Relaxed structures: I-4 ZnGa2Se4(100) on Cm InGa3N4(010) [wurtzite (11-20)]

1 cell of ZnGa2Se4(100) on 1 of InGa3N4(010), with [010] along [001]; the film is strained by +2.6% and −1.9% in the plane and +0.1% along its normal. The learned potential PET-MAD placed the film on the substrate, for up to three pairs of terminations. DFT then relaxed up to 6 Å on each side of the interface, with the rest of the substrate held and the rest of the film rigid, and the same atoms of each slab alone.

The interface (56 Ga, 14 In, 56 N, 28 Se and 7 Zn atoms), relaxed in r2SCAN+rVV10:
161
Lattice="5.6767 0 0 0.0513 10.6655 0 0 0 56" pbc="T T F"
N 0.993 0.773 6.907
N 2.895 3.227 7.119
In 2.765 5.261 7.059
N 0.87 6.091 7.065
N 2.797 8.745 7.248
Ga 2.637 10.587 7.331
Ga 1.182 2.551 7.361
Ga 1.158 7.874 7.412
In 5.63 0.019 8.582
Ga 5.699 5.362 8.648
N 3.924 6.105 8.61
N 3.65 0.702 8.724
Ga 3.817 2.658 8.698
N 0.016 3.348 8.71
Ga 3.828 8.039 8.719
N 5.69 8.57 8.777
N 1.018 0.766 10.291
In 2.882 5.346 10.309
N 0.857 5.998 10.332
Ga 2.792 0.013 10.364
Ga 0.97 2.702 10.377
N 2.871 3.216 10.355
Ga 0.977 7.957 10.387
N 2.851 8.668 10.371
In 0.002 0 11.97
N 3.672 0.67 11.97
Ga 3.78 2.625 11.97
N 5.662 3.346 11.97
Ga 5.674 5.354 11.97
N 3.914 6.117 11.97
Ga 3.816 8.043 11.97
N 0.043 8.541 11.97
Ga 2.81 0.021 13.602
N 1.05 0.784 13.602
Ga 0.952 2.711 13.602
N 2.856 3.208 13.602
In 2.866 5.333 13.602
N 0.859 6.002 13.602
Ga 0.968 7.957 13.602
N 2.85 8.679 13.602
In 0.002 0 15.234
N 3.672 0.67 15.234
Ga 3.78 2.625 15.234
N 5.662 3.346 15.234
Ga 5.674 5.354 15.234
N 3.914 6.117 15.234
Ga 3.816 8.043 15.234
N 0.043 8.541 15.234
Ga 2.81 0.021 16.865
N 1.05 0.784 16.865
Ga 0.952 2.711 16.865
N 2.856 3.208 16.865
In 2.866 5.333 16.865
N 0.859 6.002 16.865
Ga 0.968 7.957 16.865
N 2.85 8.679 16.865
In 0.002 0 18.497
N 3.672 0.67 18.497
Ga 3.78 2.625 18.497
N 5.662 3.346 18.497
Ga 5.674 5.354 18.497
N 3.914 6.117 18.497
Ga 3.816 8.043 18.497
N 0.043 8.541 18.497
Ga 2.81 0.021 20.129
N 1.05 0.784 20.129
Ga 0.952 2.711 20.129
N 2.856 3.208 20.129
In 2.866 5.333 20.129
N 0.859 6.002 20.129
Ga 0.968 7.957 20.129
N 2.85 8.679 20.129
In 0.002 0 21.76
N 3.672 0.67 21.76
Ga 3.78 2.625 21.76
N 5.662 3.346 21.76
Ga 5.674 5.354 21.76
N 3.914 6.117 21.76
Ga 3.816 8.043 21.76
N 0.043 8.541 21.76
Ga 2.81 0.021 23.392
N 1.05 0.784 23.392
Ga 0.952 2.711 23.392
N 2.856 3.208 23.392
In 2.866 5.333 23.392
N 0.859 6.002 23.392
Ga 0.968 7.957 23.392
N 2.85 8.679 23.392
N 3.704 0.68 24.946
Ga 3.8 2.629 24.966
N 5.683 3.325 24.998
Ga 5.662 5.327 24.99
Ga 3.843 8.028 24.991
N 0.05 8.587 25.013
In 0.045 0.067 25.132
N 3.893 6.092 25.096
Ga 2.924 0.034 26.621
N 2.854 3.276 26.58
N 0.856 6.065 26.58
Ga 1.01 8 26.591
N 2.888 8.667 26.612
Ga 1.013 2.693 26.665
N 1.163 0.75 26.803
In 2.833 5.374 26.81
N 4.049 0.737 27.927
Ga 4.063 2.537 27.875
Ga 5.549 5.318 28.035
N 5.658 3.48 28.107
Ga 3.845 8.088 28.208
N 0.095 8.51 28.286
N 3.854 6.142 28.536
In 0.284 0.118 28.653
Se 0.691 7.259 29.653
Se 3.011 9.75 29.895
Zn 4.188 6.037 30.493
Ga 4.898 0.394 31.007
Ga 1.79 8.527 31.455
Se 0.216 4.362 32.009
Se 3.139 1.797 32.061
Se 3.198 6.932 32.482
Se 0.173 9.612 32.767
Ga 4.51 3.085 33.545
Ga 1.6 5.521 33.628
Zn 1.749 0.53 33.7
Se 0.263 7.051 34.952
Se 3.206 9.623 34.981
Se 0.257 1.881 35.111
Se 3.022 4.208 35.074
Ga 4.507 0.348 36.397
Zn 4.535 5.698 36.399
Ga 1.71 8.357 36.398
Se 3.06 1.775 37.705
Se 0.347 4.268 37.736
Se 0.222 9.607 37.836
Se 3.156 7.104 37.872
Zn 1.671 0.366 39.169
Ga 4.523 3.025 39.168
Ga 1.694 5.68 39.167
Se 0.247 7.108 40.475
Se 3.211 9.601 40.506
Se 0.292 1.772 40.642
Se 3.035 4.274 40.606
Ga 4.507 0.348 41.937
Zn 4.535 5.698 41.939
Ga 1.71 8.357 41.938
Se 3.06 1.775 43.245
Se 0.347 4.268 43.276
Se 3.151 7.091 43.411
Se 0.227 9.616 43.38
Zn 1.677 0.405 44.704
Ga 4.509 3.04 44.702
Ga 1.674 5.669 44.722
Se 0.331 7.148 46.053
Se 3.089 9.568 46.069
Se 0.283 1.805 46.209
Se 3.035 4.262 46.165
Zn 4.199 6.127 47.239
Ga 4.89 10.588 47.159
Ga 1.739 8.28 47.764
Se 0.314 9.76 48.993
Se 3.075 6.936 49.092

The strained slab of I-4 ZnGa2Se4(100) alone (14 Ga, 28 Se and 7 Zn atoms), relaxed in r2SCAN+rVV10:
49
Lattice="5.6767 0 0 0.0513 10.6655 0 0 0 33.6" pbc="T T F"
Se 0.347 6.941 6.89
Se 3.104 9.763 7
Ga 1.677 8.291 8.212
Zn 4.876 6.16 8.742
Ga 4.217 10.577 8.829
Se 3.075 1.818 9.764
Se 0.347 4.269 9.806
Se 3.068 7.159 9.938
Se 0.35 9.595 9.915
Zn 1.661 0.439 11.282
Ga 4.539 3.049 11.26
Ga 1.721 5.664 11.251
Se 0.257 7.101 12.554
Se 3.209 9.622 12.582
Se 3.042 4.264 12.703
Se 0.29 1.811 12.752
Ga 4.509 0.354 14.016
Zn 4.537 5.705 14.018
Ga 1.713 8.364 14.017
Se 3.062 1.781 15.325
Se 0.349 4.274 15.355
Se 3.159 7.111 15.492
Se 0.224 9.613 15.456
Zn 1.673 0.372 16.788
Ga 4.525 3.031 16.788
Ga 1.696 5.687 16.786
Se 0.25 7.114 18.095
Se 3.213 9.607 18.125
Se 3.037 4.28 18.226
Se 0.295 1.778 18.262
Ga 4.509 0.354 19.556
Zn 4.537 5.705 19.558
Ga 1.713 8.364 19.558
Se 3.062 1.781 20.865
Se 0.349 4.274 20.895
Se 3.153 7.097 21.031
Se 0.229 9.623 21
Zn 1.679 0.411 22.323
Ga 4.511 3.046 22.321
Ga 1.677 5.675 22.342
Se 0.334 7.154 23.673
Se 3.091 9.574 23.689
Se 0.285 1.812 23.829
Se 3.037 4.268 23.784
Ga 4.892 10.595 24.779
Zn 4.201 6.133 24.858
Ga 1.742 8.287 25.383
Se 0.316 9.766 26.612
Se 3.077 6.942 26.712
